Relaxed structures from a DFT study of interstitial H at the Si core of the basal 90° Shockley partial in SiC (P63mc)

They can include metastable forms and reference structures, such as a clean host or a free molecule. Learned potentials proposed many of the starting structures, and made any amorphous part.

The defect in the dipole's cell (C448HSi448, charge -3), relaxed in r2SCAN:
897
Lattice="19.5304 -20.1947 -1.4829 17.7455 20.1947 1.5496 0 0 12.3107" pbc="T T T"
C 7.012 -2.982 -0.083
Si 5.334 -2.252 -0.093
C 19.124 -17.964 0.005
Si 20.918 -17.345 -0.008
C 15.702 -15.417 0.02
C 20.995 -15.448 0.007
Si 17.473 -14.799 0.016
Si 22.786 -14.829 0.005
C 17.504 -12.903 0.024
C 22.818 -12.921 0.023
Si 15.739 -12.276 0.029
Si 21.046 -12.286 0.025
Si 26.389 -12.313 0.041
C 10.427 -10.424 0.028
C 15.736 -10.395 0.038
C 21.051 -10.391 0.037
C 26.397 -10.395 0.044
Si 13.96 -9.783 0.038
Si 19.271 -9.759 0.04
Si 24.615 -9.749 0.04
C 8.645 -7.959 0.005
C 13.937 -7.903 0.049
C 24.605 -7.837 0.047
C 29.966 -7.815 0.05
Si 10.416 -7.362 0.036
Si 21.016 -7.231 0.05
Si 26.387 -7.18 0.049
C 31.792 -5.279 0.029
Si 6.934 -4.854 -0.031
C 33.717 -2.791 0.02
Si 31.934 -2.096 0.025
C 32.311 -0.227 0.041
C 19.244 -7.863 0.05
Si 15.691 -7.26 0.054
C 10.409 -5.512 0.056
C 15.637 -5.376 0.07
C 20.955 -5.342 0.058
C 26.358 -5.273 0.054
Si 12.134 -4.821 0.075
Si 17.385 -4.727 0.067
Si 22.726 -4.693 0.055
Si 28.147 -4.586 0.066
C 12.081 -2.937 0.116
C 17.268 -2.836 0.079
C 22.599 -2.804 0.059
C 28.088 -2.659 0.096
Si 10.319 -2.406 0.144
Si 15.475 -2.218 0.098
Si 20.78 -2.187 0.065
Si 26.16 -2.093 0.077
C 15.249 -0.333 0.121
C 20.548 -0.305 0.068
C 25.752 -0.255 0.071
Si 18.756 0.321 0.08
Si 13.424 0.277 0.175
Si 28.691 0.564 0.227
C 9.906 -0.575 0.432
C 8.307 -0.556 1.103
Si 7.89 -2.387 1.441
C 2.938 -0.317 1.439
Si 4.766 0.293 1.385
C 4.947 2.185 1.445
Si 6.788 2.762 1.443
Si 18.259 -17.329 1.545
C 23.665 -15.47 1.54
Si 20.119 -14.811 1.548
Si 7.765 -7.356 1.538
C 7.778 -5.5 1.522
C 4.439 -2.878 1.458
Si 2.716 -2.211 1.468
Si 36.707 0.338 1.549
C 6.825 4.676 1.494
C 8.637 7.221 1.548
C 12.204 9.786 1.547
Si 10.426 10.449 1.54
Si 15.773 10.414 1.549
C 15.796 12.316 1.535
C 21.099 12.28 1.536
Si 17.581 12.936 1.533
Si 22.871 12.883 1.536
Si 12.229 13.003 1.526
C 17.642 14.827 1.518
C 22.908 14.759 1.516
Si 14.084 15.509 1.517
Si 19.434 15.454 1.511
C 19.557 17.349 1.486
Si 17.814 18.001 1.496
C 18.339 -15.436 1.552
Si 14.839 -14.777 1.561
C 14.862 -12.891 1.567
C 20.155 -12.911 1.561
C 25.49 -12.944 1.573
Si 13.092 -12.277 1.569
Si 18.386 -12.282 1.565
Si 23.715 -12.296 1.566
C 13.087 -10.408 1.575
C 18.388 -10.393 1.576
C 23.723 -10.391 1.577
Si 11.31 -9.815 1.57
Si 16.612 -9.765 1.579
Si 21.94 -9.755 1.578
Si 27.289 -9.743 1.586
C 11.298 -7.951 1.576
C 16.583 -7.875 1.591
C 21.919 -7.854 1.587
C 27.291 -7.819 1.587
Si 13.049 -7.302 1.589
Si 18.346 -7.242 1.591
Si 23.698 -7.211 1.587
Si 29.074 -7.162 1.593
C 13.014 -5.428 1.61
C 18.285 -5.356 1.603
C 23.647 -5.319 1.593
C 29.086 -5.239 1.592
Si 9.54 -4.919 1.597
Si 14.746 -4.753 1.613
Si 20.045 -4.713 1.599
Si 25.427 -4.649 1.596
Si 30.917 -4.642 1.582
C 14.646 -2.86 1.637
C 19.919 -2.822 1.606
C 25.309 -2.765 1.608
C 31 -2.75 1.574
Si 18.116 -2.201 1.617
Si 23.464 -2.156 1.603
Si 34.666 -2.174 1.561
Si 29.199 -2.045 1.585
C 17.905 -0.316 1.625
C 23.172 -0.285 1.602
C 34.917 -0.284 1.566
C 29.695 -0.212 1.572
Si 16.099 0.309 1.649
Si 21.397 0.333 1.605
Si 31.442 0.394 1.57
Si 26.672 0.517 1.573
C 10.512 2.084 1.639
C 15.934 2.203 1.623
C 21.242 2.227 1.595
C 31.61 2.284 1.573
C 26.434 2.387 1.591
Si 12.302 2.767 1.631
Si 17.698 2.837 1.606
Si 22.992 2.863 1.588
Si 33.377 2.887 1.567
Si 28.174 3.008 1.59
C 12.238 4.674 1.59
C 17.612 4.728 1.586
C 22.921 4.752 1.577
C 28.186 4.865 1.579
Si 8.63 5.284 1.554
Si 14.02 5.333 1.586
Si 19.38 5.362 1.58
Si 24.674 5.404 1.573
Si 29.953 5.444 1.577
C 13.99 7.244 1.567
C 19.337 7.257 1.567
C 24.645 7.284 1.568
C 29.957 7.318 1.579
Si 12.202 7.87 1.561
Si 17.558 7.881 1.565
Si 22.873 7.881 1.566
Si 28.179 7.907 1.576
C 17.548 9.773 1.552
C 22.856 9.758 1.557
Si 21.089 10.392 1.551
Si 26.396 10.37 1.564
C 9.557 -3.089 1.656
Si 12.864 -2.26 1.663
C 12.578 -0.379 1.741
Si 10.705 0.183 1.876
Si 7.489 0.21 2.751
C 5.618 -0.362 2.896
Si 6.934 -4.854 3.046
C 7.012 -2.982 2.994
Si 5.334 -2.252 2.985
Si 2.084 0.323 2.989
C 7.692 2.105 2.973
C 2.254 2.214 3.008
Si 4.064 2.827 2.993
Si 5.935 5.332 3.035
Si 22.07 15.421 3.047
C 16.895 17.367 3.037
C 19.119 -17.966 3.08
Si 20.915 -17.346 3.068
C 15.701 -15.419 3.098
C 20.993 -15.449 3.084
Si 17.471 -14.801 3.094
Si 22.785 -14.83 3.082
C 17.504 -12.905 3.103
C 22.817 -12.922 3.101
Si 15.739 -12.277 3.106
Si 21.045 -12.287 3.102
Si 26.39 -12.313 3.119
C 10.427 -10.422 3.107
C 15.736 -10.395 3.116
C 21.051 -10.391 3.114
C 26.398 -10.395 3.122
Si 13.961 -9.782 3.116
Si 19.271 -9.76 3.117
Si 24.618 -9.746 3.118
C 8.645 -7.959 3.082
C 13.937 -7.903 3.127
C 19.244 -7.864 3.128
C 24.611 -7.831 3.124
C 29.97 -7.823 3.13
Si 10.416 -7.362 3.114
Si 15.691 -7.26 3.132
Si 21.016 -7.23 3.127
Si 26.395 -7.171 3.126
C 10.409 -5.512 3.134
C 15.637 -5.376 3.148
C 20.955 -5.342 3.136
C 26.376 -5.257 3.129
C 31.81 -5.311 3.12
Si 17.384 -4.727 3.145
Si 22.726 -4.691 3.133
Si 28.174 -4.558 3.128
C 22.597 -2.803 3.139
C 33.742 -2.806 3.106
C 28.168 -2.591 3.126
Si 20.78 -2.186 3.144
Si 26.2 -2.053 3.129
Si 31.97 -2.135 3.112
C 20.55 -0.305 3.146
C 32.28 -0.256 3.103
C 25.796 -0.227 3.12
Si 24.036 0.353 3.133
Si 34.059 0.353 3.1
Si 28.803 0.516 3.147
C 18.599 2.216 3.145
C 34.226 2.246 3.103
C 23.862 2.251 3.127
C 29.029 2.394 3.115
Si 9.544 2.691 3.133
Si 20.356 2.847 3.134
Si 25.579 2.943 3.128
Si 30.774 2.938 3.114
C 9.532 4.628 3.109
C 14.935 4.713 3.129
C 20.274 4.736 3.12
C 25.548 4.819 3.118
C 30.824 4.82 3.113
Si 11.32 5.298 3.12
Si 16.708 5.355 3.122
Si 22.035 5.372 3.116
Si 27.305 5.451 3.117
C 11.311 7.224 3.102
C 16.669 7.255 3.106
C 21.995 7.262 3.106
C 27.295 7.319 3.115
Si 9.53 7.869 3.088
Si 14.882 7.878 3.104
Si 20.221 7.879 3.104
Si 25.52 7.897 3.109
C 9.536 9.792 3.078
C 14.878 9.779 3.089
C 20.206 9.765 3.092
C 25.509 9.763 3.103
Si 13.1 10.429 3.082
Si 18.437 10.404 3.088
Si 23.737 10.378 3.094
C 13.119 12.344 3.069
C 18.455 12.3 3.074
C 23.737 12.253 3.079
Si 20.233 12.917 3.071
Si 14.913 12.957 3.07
C 20.288 14.806 3.053
C 14.968 14.851 3.057
Si 16.773 15.472 3.054
Si 12.134 -4.821 3.152
C 12.081 -2.938 3.194
C 17.267 -2.836 3.157
Si 10.319 -2.406 3.222
Si 15.475 -2.218 3.175
C 15.249 -0.333 3.199
Si 18.758 0.321 3.158
C 13.244 2.171 3.18
Si 15.016 2.819 3.159
Si 13.424 0.277 3.253
C 9.906 -0.575 3.509
C 8.307 -0.557 4.181
C 4.438 -2.879 4.536
Si 7.89 -2.387 4.519
Si 2.715 -2.211 4.546
C 2.94 -0.318 4.516
Si 4.766 0.293 4.462
C 4.947 2.184 4.522
Si 6.788 2.761 4.521
Si 18.258 -17.329 4.622
C 23.665 -15.47 4.616
C 18.339 -15.437 4.63
Si 14.839 -14.777 4.637
Si 20.118 -14.811 4.626
C 14.862 -12.891 4.644
C 20.155 -12.911 4.639
Si 13.092 -12.278 4.645
Si 18.386 -12.282 4.643
Si 23.715 -12.295 4.643
Si 11.31 -9.815 4.648
Si 7.765 -7.356 4.615
C 7.778 -5.5 4.599
Si 34.673 -2.177 4.643
C 34.904 -0.286 4.637
C 29.707 -0.194 4.649
Si 36.699 0.337 4.624
Si 31.445 0.385 4.646
C 31.61 2.28 4.648
Si 33.373 2.884 4.643
C 6.825 4.675 4.572
Si 8.63 5.284 4.632
C 8.637 7.221 4.626
C 13.991 7.243 4.645
C 19.338 7.257 4.645
C 24.642 7.292 4.649
Si 12.203 7.87 4.639
Si 17.558 7.881 4.643
Si 22.871 7.885 4.644
C 12.206 9.785 4.624
C 17.548 9.773 4.63
C 22.855 9.76 4.634
Si 10.427 10.445 4.618
Si 15.773 10.414 4.626
Si 21.088 10.393 4.629
Si 26.395 10.37 4.642
C 15.795 12.316 4.612
C 21.098 12.281 4.614
Si 17.58 12.936 4.61
Si 22.87 12.883 4.614
Si 12.236 12.986 4.611
C 17.641 14.827 4.595
C 22.907 14.76 4.594
Si 14.095 15.495 4.599
Si 19.433 15.453 4.588
C 19.557 17.349 4.563
Si 17.813 18 4.574
C 18.024 19.893 4.566
C 25.491 -12.944 4.651
C 13.087 -10.408 4.652
C 18.388 -10.393 4.654
C 23.724 -10.389 4.654
Si 16.612 -9.765 4.656
Si 21.941 -9.753 4.654
Si 27.29 -9.742 4.663
C 11.298 -7.951 4.654
C 16.583 -7.875 4.668
C 21.922 -7.851 4.664
C 27.293 -7.817 4.664
Si 13.049 -7.302 4.667
Si 18.346 -7.242 4.668
Si 23.702 -7.206 4.664
Si 29.076 -7.16 4.667
C 13.014 -5.428 4.688
C 18.284 -5.356 4.68
C 23.655 -5.312 4.669
C 29.09 -5.231 4.663
Si 9.539 -4.919 4.674
Si 14.746 -4.753 4.691
Si 20.043 -4.713 4.676
Si 25.437 -4.636 4.666
Si 30.922 -4.648 4.66
C 9.557 -3.089 4.733
C 14.646 -2.86 4.714
C 19.916 -2.823 4.682
C 31.01 -2.758 4.653
C 25.335 -2.748 4.667
Si 12.864 -2.26 4.741
Si 18.115 -2.201 4.694
Si 23.476 -2.15 4.672
Si 29.215 -2.022 4.656
C 17.904 -0.316 4.701
C 23.187 -0.282 4.673
Si 16.099 0.309 4.727
Si 21.405 0.333 4.68
Si 26.687 0.495 4.669
C 10.512 2.084 4.717
C 15.934 2.203 4.7
C 21.242 2.227 4.673
C 26.439 2.375 4.66
Si 12.302 2.768 4.708
Si 17.698 2.837 4.683
Si 22.991 2.863 4.665
Si 28.176 2.996 4.653
C 12.238 4.674 4.668
C 17.613 4.728 4.664
C 22.92 4.754 4.656
C 28.185 4.861 4.653
Si 14.02 5.333 4.664
Si 19.381 5.362 4.657
Si 24.669 5.415 4.654
Si 29.952 5.441 4.652
C 29.956 7.318 4.656
Si 28.18 7.91 4.654
C 12.578 -0.379 4.819
Si 10.705 0.183 4.953
Si 7.489 0.21 5.829
C 5.618 -0.362 5.974
Si 20.918 -17.345 6.144
Si 6.934 -4.854 6.124
C 7.012 -2.982 6.072
Si 5.334 -2.252 6.063
Si 2.084 0.323 6.065
Si 28.804 0.516 6.149
C 7.692 2.106 6.051
C 2.254 2.214 6.084
Si 4.064 2.827 6.069
Si 5.935 5.332 6.112
Si 20.232 12.918 6.149
C 14.973 14.846 6.141
C 20.287 14.806 6.132
Si 22.069 15.421 6.125
Si 16.776 15.47 6.134
C 16.9 17.365 6.119
C 19.124 -17.964 6.155
C 15.701 -15.417 6.175
C 20.995 -15.448 6.16
Si 17.473 -14.799 6.172
Si 22.786 -14.829 6.159
C 17.504 -12.903 6.181
C 22.818 -12.921 6.177
Si 15.739 -12.276 6.184
Si 21.046 -12.286 6.179
Si 26.39 -12.313 6.196
C 10.427 -10.424 6.185
C 15.736 -10.395 6.193
C 21.051 -10.39 6.19
C 26.398 -10.395 6.199
Si 13.96 -9.783 6.194
Si 19.271 -9.758 6.193
Si 24.618 -9.746 6.195
C 8.645 -7.959 6.16
C 13.937 -7.903 6.205
C 19.244 -7.863 6.204
C 24.61 -7.831 6.201
C 29.97 -7.823 6.206
Si 10.417 -7.362 6.192
Si 15.691 -7.26 6.209
Si 21.016 -7.23 6.204
Si 26.395 -7.171 6.202
C 10.409 -5.512 6.212
C 15.637 -5.376 6.225
C 20.955 -5.341 6.211
C 26.376 -5.257 6.202
C 31.81 -5.311 6.202
Si 12.134 -4.821 6.23
Si 17.384 -4.727 6.222
Si 22.726 -4.691 6.207
Si 28.174 -4.558 6.198
C 17.267 -2.836 6.235
C 22.596 -2.803 6.207
C 33.742 -2.806 6.187
C 28.168 -2.591 6.193
Si 20.78 -2.186 6.217
Si 26.2 -2.054 6.202
Si 31.97 -2.135 6.19
C 20.55 -0.305 6.219
C 32.28 -0.256 6.188
C 25.796 -0.227 6.217
Si 18.757 0.321 6.234
Si 24.035 0.353 6.21
Si 34.059 0.353 6.178
C 18.599 2.216 6.223
C 34.226 2.246 6.179
C 23.861 2.252 6.204
C 29.029 2.394 6.19
Si 9.544 2.691 6.211
Si 15.016 2.819 6.237
Si 20.356 2.847 6.211
Si 25.578 2.944 6.192
Si 30.774 2.937 6.184
C 9.532 4.628 6.187
C 14.935 4.713 6.207
C 20.274 4.736 6.198
C 25.548 4.82 6.192
C 30.824 4.82 6.189
Si 11.32 5.298 6.198
Si 16.709 5.354 6.2
Si 22.035 5.372 6.194
Si 27.305 5.45 6.19
C 11.311 7.225 6.18
C 16.67 7.254 6.184
C 21.995 7.262 6.185
C 27.295 7.318 6.192
Si 9.53 7.868 6.166
Si 14.883 7.877 6.182
Si 20.221 7.879 6.182
Si 25.52 7.897 6.188
C 9.536 9.79 6.156
C 14.88 9.777 6.168
C 20.205 9.765 6.17
C 25.509 9.763 6.182
Si 13.102 10.425 6.163
Si 18.436 10.405 6.167
Si 23.737 10.377 6.172
C 13.124 12.335 6.153
C 18.454 12.301 6.152
C 23.737 12.253 6.157
Si 14.915 12.953 6.151
C 12.081 -2.937 6.271
Si 10.319 -2.406 6.299
Si 15.475 -2.218 6.253
C 15.249 -0.333 6.276
Si 13.424 0.277 6.33
C 13.244 2.171 6.258
C 9.906 -0.575 6.587
C 8.307 -0.556 7.258
Si 4.766 0.293 7.54
C 4.439 -2.879 7.614
Si 7.89 -2.387 7.596
Si 2.716 -2.211 7.624
C 2.938 -0.317 7.594
C 4.947 2.185 7.6
Si 6.788 2.762 7.598
C 6.825 4.676 7.649
C 19.557 17.349 7.643
C 18.024 19.893 7.639
Si 18.269 -17.323 7.697
C 23.665 -15.47 7.694
C 18.345 -15.431 7.707
Si 14.841 -14.773 7.715
Si 20.122 -14.808 7.702
C 14.86 -12.889 7.721
C 20.157 -12.909 7.716
C 25.491 -12.944 7.728
Si 13.09 -12.279 7.724
Si 18.389 -12.278 7.719
Si 23.715 -12.296 7.72
C 13.086 -10.409 7.731
C 18.389 -10.39 7.73
C 23.723 -10.39 7.73
Si 11.31 -9.815 7.726
Si 16.612 -9.764 7.734
Si 21.94 -9.754 7.732
Si 27.289 -9.743 7.74
C 11.298 -7.951 7.731
C 16.583 -7.875 7.746
C 21.919 -7.853 7.741
C 27.291 -7.819 7.741
Si 7.765 -7.356 7.693
Si 13.049 -7.302 7.745
Si 18.346 -7.242 7.746
Si 23.698 -7.211 7.74
Si 29.074 -7.162 7.741
C 7.778 -5.5 7.677
C 23.647 -5.319 7.744
C 29.086 -5.239 7.735
Si 25.427 -4.649 7.736
Si 30.917 -4.642 7.739
C 25.308 -2.765 7.725
C 31 -2.75 7.733
Si 23.463 -2.156 7.741
Si 34.667 -2.174 7.725
Si 29.199 -2.045 7.729
C 23.171 -0.285 7.743
C 34.918 -0.284 7.708
C 29.691 -0.212 7.728
Si 36.708 0.338 7.698
Si 31.441 0.393 7.723
C 31.609 2.284 7.722
C 26.433 2.388 7.729
Si 22.992 2.863 7.742
Si 33.377 2.887 7.719
Si 28.174 3.007 7.718
C 12.238 4.674 7.745
C 17.613 4.728 7.741
C 22.921 4.753 7.735
C 28.186 4.864 7.728
Si 8.63 5.284 7.71
Si 14.02 5.333 7.742
Si 19.38 5.362 7.735
Si 24.674 5.404 7.735
Si 29.953 5.444 7.727
C 8.637 7.221 7.704
C 13.991 7.243 7.723
C 19.337 7.257 7.722
C 24.645 7.284 7.73
C 29.956 7.318 7.733
Si 12.203 7.87 7.718
Si 17.558 7.881 7.721
Si 22.872 7.882 7.723
Si 28.179 7.907 7.732
C 12.206 9.785 7.705
C 17.548 9.773 7.708
C 22.856 9.758 7.712
Si 10.427 10.445 7.695
Si 15.773 10.414 7.705
Si 21.089 10.392 7.707
Si 26.396 10.37 7.72
C 15.795 12.316 7.694
C 21.098 12.28 7.691
Si 17.58 12.936 7.69
Si 22.871 12.883 7.692
Si 12.236 12.986 7.691
C 17.641 14.827 7.676
C 22.908 14.759 7.672
Si 14.095 15.495 7.68
Si 19.433 15.453 7.668
Si 17.813 18 7.654
C 13.014 -5.428 7.765
C 18.285 -5.356 7.758
Si 9.539 -4.919 7.752
Si 14.746 -4.753 7.768
Si 20.045 -4.713 7.753
C 9.557 -3.089 7.811
C 14.646 -2.86 7.792
C 19.919 -2.822 7.758
Si 12.864 -2.26 7.819
Si 18.116 -2.201 7.771
C 17.905 -0.316 7.778
Si 16.099 0.309 7.804
Si 21.396 0.333 7.754
Si 26.663 0.518 7.763
C 10.513 2.084 7.795
C 15.934 2.203 7.778
C 21.242 2.227 7.751
Si 12.302 2.768 7.786
Si 17.698 2.837 7.761
C 12.578 -0.379 7.896
Si 10.705 0.183 8.031
Si 7.489 0.21 8.907
C 7.012 -2.982 9.15
Si 5.334 -2.252 9.14
C 5.618 -0.361 9.051
Si 2.084 0.325 9.143
Si 28.69 0.56 9.08
C 7.692 2.106 9.128
Si 4.065 2.827 9.147
C 19.125 -17.961 9.235
Si 20.919 -17.343 9.223
C 20.995 -15.447 9.239
Si 17.484 -14.785 9.249
Si 22.787 -14.829 9.237
C 8.645 -7.96 9.238
Si 6.934 -4.854 9.201
C 28.088 -2.658 9.224
C 32.313 -0.228 9.248
Si 34.088 0.364 9.243
C 2.254 2.215 9.162
Si 5.935 5.332 9.19
Si 9.53 7.869 9.244
C 9.536 9.792 9.235
C 14.878 9.779 9.246
C 20.206 9.765 9.248
Si 13.1 10.429 9.244
Si 18.437 10.404 9.244
Si 23.738 10.376 9.25
C 13.119 12.345 9.238
C 18.455 12.3 9.23
C 23.738 12.252 9.235
Si 20.233 12.917 9.227
Si 14.913 12.957 9.232
C 20.288 14.806 9.21
C 14.968 14.851 9.224
Si 22.07 15.421 9.203
Si 16.773 15.472 9.215
C 16.896 17.366 9.2
C 15.72 -15.39 9.253
C 17.51 -12.895 9.258
C 22.818 -12.921 9.255
Si 15.74 -12.275 9.262
Si 21.046 -12.285 9.257
Si 26.389 -12.313 9.274
C 10.427 -10.425 9.262
C 15.736 -10.395 9.271
C 21.051 -10.39 9.269
C 26.397 -10.395 9.277
Si 13.961 -9.783 9.271
Si 19.271 -9.758 9.272
Si 24.615 -9.749 9.273
C 13.937 -7.903 9.282
C 19.243 -7.863 9.283
C 24.605 -7.837 9.279
C 29.966 -7.815 9.286
Si 10.417 -7.362 9.269
Si 15.691 -7.26 9.287
Si 21.016 -7.231 9.282
Si 26.387 -7.18 9.279
C 10.409 -5.512 9.289
C 15.637 -5.376 9.303
C 20.955 -5.342 9.289
C 26.358 -5.273 9.277
C 31.792 -5.278 9.294
Si 12.134 -4.821 9.308
Si 17.385 -4.727 9.3
Si 22.726 -4.693 9.285
Si 28.147 -4.585 9.26
C 12.081 -2.937 9.349
C 17.268 -2.836 9.312
C 22.599 -2.804 9.287
C 33.717 -2.791 9.273
Si 15.475 -2.218 9.331
Si 20.78 -2.187 9.296
Si 26.159 -2.093 9.256
Si 31.935 -2.096 9.277
C 20.548 -0.305 9.298
C 25.748 -0.254 9.266
Si 18.756 0.321 9.312
Si 24.002 0.349 9.279
C 13.244 2.171 9.335
C 18.598 2.215 9.3
C 23.862 2.248 9.284
C 34.239 2.257 9.255
C 29.031 2.384 9.263
Si 9.543 2.691 9.289
Si 15.016 2.819 9.314
Si 20.354 2.847 9.289
Si 25.591 2.917 9.28
Si 30.785 2.942 9.26
C 9.532 4.628 9.265
C 14.935 4.713 9.285
C 20.273 4.736 9.276
C 25.553 4.799 9.28
C 30.821 4.82 9.265
Si 11.32 5.298 9.276
Si 16.708 5.354 9.278
Si 22.034 5.371 9.272
Si 27.307 5.439 9.272
C 11.311 7.224 9.258
C 16.669 7.255 9.262
C 21.994 7.261 9.263
C 27.296 7.309 9.272
Si 14.882 7.878 9.26
Si 20.221 7.879 9.26
Si 25.522 7.895 9.266
C 25.51 9.761 9.259
Si 10.319 -2.406 9.377
C 15.249 -0.333 9.354
Si 13.425 0.277 9.408
C 9.906 -0.575 9.664
C 8.307 -0.556 10.336
Si 4.766 0.294 10.617
C 4.439 -2.878 10.691
Si 7.89 -2.387 10.674
Si 2.717 -2.211 10.701
C 2.939 -0.317 10.672
C 4.947 2.185 10.678
Si 6.788 2.762 10.676
C 6.825 4.676 10.727
C 22.908 14.759 10.749
Si 19.434 15.454 10.745
C 19.557 17.349 10.72
Si 17.814 18.001 10.731
C 18.024 19.895 10.718
Si 18.269 -17.323 10.78
C 23.665 -15.47 10.772
C 18.345 -15.431 10.786
Si 14.841 -14.772 10.794
Si 20.123 -14.809 10.782
C 14.861 -12.889 10.8
C 20.157 -12.909 10.794
C 25.491 -12.944 10.806
Si 13.09 -12.279 10.801
Si 18.389 -12.278 10.799
Si 23.714 -12.296 10.799
C 13.086 -10.409 10.807
C 18.389 -10.39 10.81
C 23.722 -10.392 10.809
Si 11.31 -9.815 10.803
Si 16.612 -9.764 10.812
Si 21.94 -9.755 10.81
Si 27.288 -9.743 10.819
C 11.298 -7.951 10.809
C 16.583 -7.875 10.824
C 21.919 -7.854 10.819
C 27.288 -7.818 10.819
Si 7.765 -7.356 10.771
Si 13.049 -7.301 10.822
Si 18.346 -7.242 10.824
Si 23.697 -7.212 10.819
Si 29.069 -7.154 10.822
C 7.778 -5.5 10.754
C 13.014 -5.428 10.843
C 18.285 -5.356 10.836
C 23.647 -5.319 10.824
C 29.062 -5.222 10.819
Si 9.54 -4.919 10.83
Si 14.746 -4.753 10.846
Si 20.045 -4.713 10.831
Si 25.428 -4.654 10.822
Si 30.866 -4.577 10.816
C 19.92 -2.822 10.837
C 25.32 -2.764 10.822
C 30.873 -2.607 10.809
Si 18.117 -2.201 10.85
Si 23.464 -2.157 10.827
Si 34.667 -2.169 10.798
Si 28.88 -2.013 10.814
C 23.169 -0.285 10.828
C 34.914 -0.278 10.792
C 28.341 -0.205 10.811
H 30.235 0.19 10.792
Si 21.393 0.332 10.835
Si 36.707 0.341 10.779
Si 26.55 0.37 10.822
Si 31.625 0.514 10.8
C 21.24 2.226 10.828
C 26.464 2.28 10.815
C 31.665 2.366 10.803
Si 17.697 2.837 10.839
Si 22.988 2.862 10.821
Si 33.417 2.93 10.798
Si 28.183 2.963 10.81
C 12.238 4.674 10.823
C 17.612 4.728 10.819
C 22.92 4.751 10.812
C 28.183 4.833 10.808
Si 8.63 5.284 10.787
Si 14.02 5.333 10.819
Si 19.38 5.362 10.813
Si 24.671 5.406 10.81
Si 29.949 5.433 10.807
C 8.637 7.221 10.782
C 13.99 7.244 10.801
C 19.337 7.257 10.8
C 24.643 7.285 10.804
C 29.954 7.311 10.811
Si 12.202 7.87 10.795
Si 17.558 7.881 10.799
Si 22.872 7.882 10.8
Si 28.179 7.906 10.81
C 12.204 9.786 10.782
C 17.548 9.773 10.786
C 22.856 9.758 10.79
Si 10.426 10.449 10.774
Si 15.773 10.414 10.783
Si 21.089 10.392 10.784
Si 26.396 10.369 10.798
C 15.796 12.316 10.771
C 21.099 12.28 10.769
Si 17.581 12.936 10.767
Si 22.871 12.883 10.769
Si 12.229 13.003 10.777
C 17.642 14.827 10.754
Si 14.084 15.509 10.761
C 9.557 -3.089 10.889
C 14.646 -2.86 10.87
Si 12.864 -2.26 10.896
C 17.905 -0.316 10.857
Si 16.099 0.309 10.882
C 10.512 2.084 10.872
C 15.934 2.203 10.856
Si 12.302 2.768 10.864
C 12.578 -0.379 10.974
Si 10.705 0.183 11.109
Si 7.489 0.21 11.984
C 5.618 -0.361 12.129
Si 2.084 0.325 12.221
C 7.692 2.106 12.206
C 2.254 2.215 12.24
Si 4.065 2.827 12.225
Si 34.087 0.364 12.344
C 34.239 2.257 12.338
Si 30.786 2.942 12.348
C 9.532 4.628 12.342
C 25.553 4.798 12.341
C 30.821 4.821 12.348
Si 5.935 5.332 12.268
Si 22.034 5.371 12.349
Si 27.307 5.439 12.346
C 11.31 7.224 12.335
C 16.669 7.255 12.339
C 21.994 7.261 12.339
C 27.296 7.309 12.346
Si 9.529 7.869 12.321
Si 14.882 7.878 12.337
Si 20.221 7.879 12.337
Si 25.522 7.895 12.341
C 9.535 9.793 12.312
C 14.878 9.779 12.323
C 20.206 9.765 12.325
C 25.51 9.761 12.336
Si 13.1 10.429 12.319
Si 18.437 10.404 12.322
Si 23.738 10.376 12.327
C 13.121 12.343 12.308
C 18.456 12.3 12.308
C 23.738 12.252 12.313
Si 20.233 12.917 12.305
Si 14.914 12.958 12.307
C 20.289 14.806 12.287
C 14.969 14.853 12.296
Si 22.07 15.421 12.281
Si 16.773 15.473 12.289
C 16.896 17.369 12.274
Si 24.005 0.348 12.374
C 13.244 2.171 12.413
C 18.598 2.215 12.378
C 23.863 2.247 12.358
C 29.032 2.387 12.355
Si 9.543 2.691 12.367
Si 15.016 2.819 12.392
Si 20.354 2.847 12.367
Si 25.591 2.916 12.351
C 14.935 4.713 12.363
C 20.273 4.736 12.353
Si 11.32 5.298 12.354
Si 16.708 5.354 12.356
C 18.024 19.895 13.797
